Relaxed structures: CdTe/CdSe on CdSe0.5Te0.5(110)

Each layer is strained to the substrate's lattice, and an alloy is one quasirandom cell.

Bulk CdTe, strained in its (110) plane (CdTe), relaxed in r2SCAN+rVV10:
{"group": "Imm2", "cell": {"a": 4.47, "b": 4.77, "c": 6.322}, "sites": [["Cd", "2a", 0, 0, 0.0072], ["Te", "2b", 0, 0.5, 0.2428]]}

Bulk CdSe, strained in its (110) plane (CdSe), relaxed in r2SCAN+rVV10:
{"group": "Imm2", "cell": {"a": 4.178, "b": 4.47, "c": 6.322}, "sites": [["Cd", "2a", 0, 0, 0.2566], ["Se", "2b", 0, 0.5, 0.4934]]}

A superlattice of the two layers (16 Cd, 8 Se and 8 Te atoms), relaxed in r2SCAN:
32
Lattice="4.4703 0 0 0 6.322 0 0 0 35.7934" pbc="T T T"
Cd 0 0.104 1.165
Te 2.235 4.738 1.202
Te 0 1.576 3.569
Cd 2.235 3.256 3.589
Cd 0 0.087 5.955
Te 2.235 4.736 5.973
Te 0 1.569 8.344
Cd 2.235 3.241 8.352
Cd 0 0.08 10.727
Te 2.235 4.73 10.735
Te 0 1.575 13.106
Cd 2.235 3.248 13.124
Cd 0 0.095 15.49
Te 2.235 4.737 15.51
Te 0 1.577 17.877
Cd 2.235 3.265 17.914
Se 2.235 4.744 20.118
Cd 0 6.222 20.147
Se 0 1.579 22.216
Cd 2.235 3.072 22.197
Se 2.235 4.74 24.288
Cd 0 6.24 24.306
Se 0 1.586 26.394
Cd 2.235 3.086 26.387
Se 2.235 4.747 28.479
Cd 0 6.247 28.487
Se 0 1.579 30.585
Cd 2.235 3.079 30.567
Se 2.235 4.74 32.657
Cd 0 6.233 32.676
Cd 2.235 3.061 34.726
Se 0 1.583 34.755
